Relaxed structures: Fm-3m LiCl(100) on Pna21 ZnCl2(100)

10 cells of LiCl(100) on 3 of ZnCl2(100), with [011] along [010]; the film is strained by +4.8% and +1.1% in the plane and −1.7% along its normal. The learned potential PET-MAD placed the film on the substrate, for up to three pairs of terminations. DFT then relaxed up to 6 Å on each side of the interface, with the rest of the substrate held and the rest of the film rigid, and the same atoms of each slab alone.

The interface (152 Cl, 80 Li and 36 Zn atoms), relaxed in r2SCAN+rVV10:
268
Lattice="0 7.5307 0 -18.1675 0 0 0 0 51.2" pbc="T T F"
Cl -17.421 0.557 6.882
Cl -11.365 0.557 6.882
Cl -5.31 0.557 6.882
Cl -17.409 4.415 6.918
Cl -11.353 4.415 6.918
Cl -5.297 4.415 6.918
Zn -15.319 4.453 7.616
Zn -9.263 4.453 7.616
Zn -3.208 4.453 7.616
Cl -14.35 2.491 7.699
Cl -8.295 2.491 7.699
Cl -2.239 2.491 7.699
Zn -18.07 2.361 7.823
Zn -12.014 2.361 7.823
Zn -5.958 2.361 7.823
Cl -14.355 6.365 8.088
Cl -8.299 6.365 8.088
Cl -2.243 6.365 8.088
Cl -17.469 2.779 10.037
Cl -11.413 2.779 10.037
Cl -5.357 2.779 10.037
Zn -15.118 6.632 10.227
Zn -9.062 6.632 10.227
Zn -3.006 6.632 10.227
Cl -17.385 6.559 10.307
Cl -11.329 6.559 10.307
Cl -5.273 6.559 10.307
Zn -18.109 0.975 11.236
Cl -14.348 0.979 11.18
Zn -12.053 0.975 11.236
Cl -8.293 0.979 11.18
Zn -5.997 0.975 11.236
Cl -2.237 0.979 11.18
Cl -14.394 4.709 11.227
Cl -8.338 4.709 11.227
Cl -2.283 4.709 11.227
Cl -17.414 0.96 13.394
Cl -11.358 0.96 13.394
Cl -5.302 0.96 13.394
Cl -17.424 4.718 13.44
Zn -15.151 4.705 13.365
Cl -11.368 4.718 13.44
Zn -9.095 4.705 13.365
Cl -5.312 4.718 13.44
Zn -3.039 4.705 13.365
Cl -14.396 2.813 14.369
Zn -12.123 2.826 14.444
Cl -8.34 2.813 14.369
Zn -6.067 2.826 14.444
Cl -2.284 2.813 14.369
Zn -0.012 2.826 14.444
Cl -14.386 6.571 14.415
Cl -8.33 6.571 14.415
Cl -2.274 6.571 14.415
Zn -15.151 6.591 16.548
Zn -9.095 6.591 16.548
Zn -3.039 6.591 16.548
Cl -17.414 2.805 16.578
Cl -11.358 2.805 16.578
Cl -5.302 2.805 16.578
Cl -17.424 6.578 16.624
Cl -11.368 6.578 16.624
Cl -5.312 6.578 16.624
Zn -12.123 0.939 17.627
Zn -6.067 0.939 17.627
Zn -0.012 0.939 17.627
Cl -14.396 0.953 17.552
Cl -8.34 0.953 17.552
Cl -2.284 0.953 17.552
Cl -14.386 4.725 17.598
Cl -8.33 4.725 17.598
Cl -2.274 4.725 17.598
Cl -17.393 4.731 19.746
Zn -15.121 4.666 19.737
Cl -17.396 0.946 19.752
Cl -11.353 0.941 19.764
Cl -5.307 0.973 19.763
Cl -11.339 4.738 19.808
Zn -3.002 4.748 19.751
Zn -9.051 4.759 19.76
Cl -5.284 4.799 19.778
Cl -14.354 2.761 20.721
Cl -8.301 2.841 20.719
Cl -2.268 2.817 20.701
Zn -0.009 2.841 20.726
Zn -6.035 2.889 20.737
Zn -12.088 2.835 20.766
Cl -2.208 6.582 20.821
Cl -14.348 6.454 20.908
Cl -8.445 6.619 20.917
Cl -17.292 2.909 22.809
Cl -5.149 2.951 22.829
Cl -11.269 2.861 22.902
Zn -15.05 6.147 23.044
Zn -2.718 6.464 23.036
Zn -8.93 6.458 23.148
Cl -17.317 6.54 23.155
Cl -5.032 6.715 23.203
Cl -11.182 6.799 23.714
Cl -14.431 0.649 24.025
Cl -8.088 0.879 24.042
Cl -1.947 0.875 23.998
Zn -17.805 1.058 23.977
Zn -5.81 1.139 23.963
Cl -8.195 4.565 23.989
Cl -2.251 4.556 24.037
Zn -12.234 1.261 24.125
Cl -14.352 4.356 24.102
Cl -16.961 1.687 26.049
Li -3.508 4.435 26.081
Cl -5.492 1.784 26.168
Cl -12.464 2.179 26.283
Li -7.633 4.52 26.285
Li -14.547 4.537 26.437
Li -14.917 0.115 26.582
Li -7.661 0.618 26.737
Cl -16.512 5.809 26.731
Cl -5.534 5.763 26.703
Li -10.9 4.309 26.82
Li -0.391 4.425 26.786
Cl -12.808 6.133 26.828
Li -3.993 0.088 26.944
Cl -9.136 2.524 26.863
Cl -2.059 2.62 26.93
Cl -9.258 6.248 26.893
Li -10.988 0.367 27.003
Li -0.69 0.71 27.039
Cl -1.991 6.28 26.953
Cl -14.73 0.503 29.131
Cl -7.371 0.503 29.245
Cl -14.661 4.088 29.164
Li -5.638 5.982 29.211
Li -16.56 6.086 29.17
Li -12.876 6.093 29.242
Cl -11.093 0.535 29.348
Cl -3.852 0.517 29.301
Cl -0.112 0.522 29.324
Li -9.176 2.437 29.27
Li -2.095 2.503 29.309
Cl -11.091 4.226 29.291
Cl -7.405 4.233 29.339
Cl -0.11 4.227 29.311
Li -9.134 6.107 29.313
Li -2.078 6.082 29.35
Li -16.514 2.348 29.4
Li -12.879 2.341 29.363
Li -5.608 2.412 29.405
Cl -3.833 4.249 29.394
Li -14.697 0.478 31.796
Li -11.064 0.478 31.796
Li -7.43 0.478 31.796
Li -3.797 0.478 31.796
Li -0.163 0.478 31.796
Cl -16.514 2.361 31.796
Cl -12.88 2.361 31.796
Cl -9.247 2.361 31.796
Cl -5.614 2.361 31.796
Cl -1.98 2.361 31.796
Li -14.697 4.243 31.796
Li -11.064 4.243 31.796
Li -7.43 4.243 31.796
Li -3.797 4.243 31.796
Li -0.163 4.243 31.796
Cl -16.514 6.126 31.796
Cl -12.88 6.126 31.796
Cl -9.247 6.126 31.796
Cl -5.614 6.126 31.796
Cl -1.98 6.126 31.796
Cl -14.697 0.478 34.294
Cl -11.064 0.478 34.294
Cl -7.43 0.478 34.294
Cl -3.797 0.478 34.294
Cl -0.163 0.478 34.294
Li -16.514 2.361 34.294
Li -12.88 2.361 34.294
Li -9.247 2.361 34.294
Li -5.614 2.361 34.294
Li -1.98 2.361 34.294
Cl -14.697 4.243 34.294
Cl -11.064 4.243 34.294
Cl -7.43 4.243 34.294
Cl -3.797 4.243 34.294
Cl -0.163 4.243 34.294
Li -16.514 6.126 34.294
Li -12.88 6.126 34.294
Li -9.247 6.126 34.294
Li -5.614 6.126 34.294
Li -1.98 6.126 34.294
Li -14.697 0.478 36.791
Li -11.064 0.478 36.791
Li -7.43 0.478 36.791
Li -3.797 0.478 36.791
Li -0.163 0.478 36.791
Cl -16.514 2.361 36.791
Cl -12.88 2.361 36.791
Cl -9.247 2.361 36.791
Cl -5.614 2.361 36.791
Cl -1.98 2.361 36.791
Li -14.697 4.243 36.791
Li -11.064 4.243 36.791
Li -7.43 4.243 36.791
Li -3.797 4.243 36.791
Li -0.163 4.243 36.791
Cl -16.514 6.126 36.791
Cl -12.88 6.126 36.791
Cl -9.247 6.126 36.791
Cl -5.614 6.126 36.791
Cl -1.98 6.126 36.791
Cl -14.697 0.478 39.289
Cl -11.064 0.478 39.289
Cl -7.43 0.478 39.289
Cl -3.797 0.478 39.289
Cl -0.163 0.478 39.289
Li -16.514 2.361 39.289
Li -12.88 2.361 39.289
Li -9.247 2.361 39.289
Li -5.614 2.361 39.289
Li -1.98 2.361 39.289
Cl -14.697 4.243 39.289
Cl -11.064 4.243 39.289
Cl -7.43 4.243 39.289
Cl -3.797 4.243 39.289
Cl -0.163 4.243 39.289
Li -16.514 6.126 39.289
Li -12.88 6.126 39.289
Li -9.247 6.126 39.289
Li -5.614 6.126 39.289
Li -1.98 6.126 39.289
Li -14.685 0.486 41.822
Li -11.052 0.486 41.822
Li -7.418 0.486 41.822
Li -3.784 0.486 41.822
Li -0.151 0.486 41.822
Cl -16.515 2.357 41.759
Cl -12.881 2.357 41.759
Cl -9.248 2.357 41.759
Cl -5.614 2.357 41.759
Cl -1.981 2.357 41.759
Li -14.685 4.252 41.822
Li -11.052 4.252 41.822
Li -7.418 4.252 41.822
Li -3.784 4.252 41.822
Li -0.151 4.252 41.822
Cl -16.515 6.122 41.759
Cl -12.881 6.122 41.759
Cl -9.248 6.122 41.759
Cl -5.614 6.122 41.759
Cl -1.981 6.122 41.759
Li -16.511 2.365 44.151
Li -12.878 2.365 44.151
Li -9.244 2.365 44.151
Li -5.611 2.365 44.151
Li -1.977 2.365 44.151
Li -16.511 6.13 44.151
Li -12.878 6.13 44.151
Li -9.244 6.13 44.151
Li -5.611 6.13 44.151
Li -1.977 6.13 44.151
Cl -14.695 0.474 44.326
Cl -11.062 0.474 44.326
Cl -7.428 0.474 44.326
Cl -3.795 0.474 44.326
Cl -0.161 0.474 44.326
Cl -14.695 4.239 44.326
Cl -11.062 4.239 44.326
Cl -7.428 4.239 44.326
Cl -3.795 4.239 44.326
Cl -0.161 4.239 44.326

The strained slab of Fm-3m LiCl(100) alone (80 Cl and 80 Li atoms), relaxed in r2SCAN+rVV10:
160
Lattice="0 7.5307 0 -18.1675 0 0 0 0 30.72" pbc="T T F"
Cl -16.51 2.357 6.579
Cl -12.873 2.359 6.579
Cl -9.238 2.363 6.582
Cl -5.611 2.36 6.576
Cl -1.976 2.36 6.58
Cl -16.507 6.124 6.579
Cl -12.871 6.126 6.578
Cl -9.24 6.124 6.578
Cl -5.613 6.128 6.578
Cl -1.975 6.124 6.58
Li -14.707 0.51 6.76
Li -11.068 0.466 6.761
Li -7.438 0.489 6.761
Li -3.805 0.51 6.761
Li -0.179 0.518 6.76
Li -11.057 4.228 6.76
Li -14.686 4.272 6.761
Li -7.43 4.266 6.755
Li -3.797 4.259 6.758
Li -0.16 4.292 6.761
Cl -14.689 0.478 9.143
Cl -11.058 0.478 9.144
Cl -7.425 0.479 9.144
Cl -3.789 0.481 9.144
Cl -0.156 0.48 9.144
Li -16.518 2.377 9.069
Li -12.877 2.362 9.074
Li -9.24 2.368 9.079
Li -5.609 2.38 9.075
Li -1.982 2.354 9.081
Cl -14.691 4.249 9.144
Cl -11.056 4.245 9.144
Cl -7.424 4.243 9.145
Cl -3.793 4.248 9.144
Cl -0.155 4.249 9.144
Li -16.507 6.141 9.074
Li -12.883 6.13 9.075
Li -9.253 6.134 9.079
Li -5.617 6.132 9.07
Li -1.973 6.131 9.076
Li -14.692 0.483 11.614
Li -11.059 0.483 11.614
Li -7.425 0.483 11.614
Li -3.792 0.483 11.614
Li -0.158 0.483 11.614
Cl -16.509 2.365 11.614
Cl -12.875 2.365 11.614
Cl -9.242 2.365 11.614
Cl -5.608 2.365 11.614
Cl -1.975 2.365 11.614
Li -14.692 4.248 11.614
Li -11.059 4.248 11.614
Li -7.425 4.248 11.614
Li -3.792 4.248 11.614
Li -0.158 4.248 11.614
Cl -16.509 6.131 11.614
Cl -12.875 6.131 11.614
Cl -9.242 6.131 11.614
Cl -5.608 6.131 11.614
Cl -1.975 6.131 11.614
Cl -14.692 0.483 14.112
Cl -11.059 0.483 14.112
Cl -7.425 0.483 14.112
Cl -3.792 0.483 14.112
Cl -0.158 0.483 14.112
Li -16.509 2.365 14.112
Li -12.875 2.365 14.112
Li -9.242 2.365 14.112
Li -5.608 2.365 14.112
Li -1.975 2.365 14.112
Cl -14.692 4.248 14.112
Cl -11.059 4.248 14.112
Cl -7.425 4.248 14.112
Cl -3.792 4.248 14.112
Cl -0.158 4.248 14.112
Li -16.509 6.131 14.112
Li -12.875 6.131 14.112
Li -9.242 6.131 14.112
Li -5.608 6.131 14.112
Li -1.975 6.131 14.112
Li -14.692 0.483 16.61
Li -11.059 0.483 16.61
Li -7.425 0.483 16.61
Li -3.792 0.483 16.61
Li -0.158 0.483 16.61
Cl -16.509 2.365 16.61
Cl -12.875 2.365 16.61
Cl -9.242 2.365 16.61
Cl -5.608 2.365 16.61
Cl -1.975 2.365 16.61
Li -14.692 4.248 16.61
Li -11.059 4.248 16.61
Li -7.425 4.248 16.61
Li -3.792 4.248 16.61
Li -0.158 4.248 16.61
Cl -16.509 6.131 16.61
Cl -12.875 6.131 16.61
Cl -9.242 6.131 16.61
Cl -5.608 6.131 16.61
Cl -1.975 6.131 16.61
Cl -14.692 0.483 19.108
Cl -11.059 0.483 19.108
Cl -7.425 0.483 19.108
Cl -3.792 0.483 19.108
Cl -0.158 0.483 19.108
Li -16.509 2.365 19.108
Li -12.875 2.365 19.108
Li -9.242 2.365 19.108
Li -5.608 2.365 19.108
Li -1.975 2.365 19.108
Cl -14.692 4.248 19.108
Cl -11.059 4.248 19.108
Cl -7.425 4.248 19.108
Cl -3.792 4.248 19.108
Cl -0.158 4.248 19.108
Li -16.509 6.131 19.108
Li -12.875 6.131 19.108
Li -9.242 6.131 19.108
Li -5.608 6.131 19.108
Li -1.975 6.131 19.108
Li -14.68 0.491 21.64
Li -11.046 0.491 21.64
Li -7.413 0.491 21.64
Li -3.779 0.491 21.64
Li -0.146 0.491 21.64
Cl -16.509 2.362 21.578
Cl -12.876 2.362 21.578
Cl -9.243 2.362 21.578
Cl -5.609 2.362 21.578
Cl -1.976 2.362 21.578
Li -14.68 4.256 21.64
Li -11.046 4.256 21.64
Li -7.413 4.256 21.64
Li -3.779 4.256 21.64
Li -0.146 4.256 21.64
Cl -16.509 6.127 21.578
Cl -12.876 6.127 21.578
Cl -9.243 6.127 21.578
Cl -5.609 6.127 21.578
Cl -1.976 6.127 21.578
Li -16.506 2.37 23.969
Li -12.873 2.37 23.969
Li -9.239 2.37 23.969
Li -5.606 2.37 23.969
Li -1.972 2.37 23.969
Li -16.506 6.135 23.969
Li -12.873 6.135 23.969
Li -9.239 6.135 23.969
Li -5.606 6.135 23.969
Li -1.972 6.135 23.969
Cl -14.69 0.479 24.144
Cl -11.056 0.479 24.144
Cl -7.423 0.479 24.144
Cl -3.789 0.479 24.144
Cl -0.156 0.479 24.144
Cl -14.69 4.245 24.144
Cl -11.056 4.245 24.144
Cl -7.423 4.245 24.144
Cl -3.789 4.245 24.144
Cl -0.156 4.245 24.144
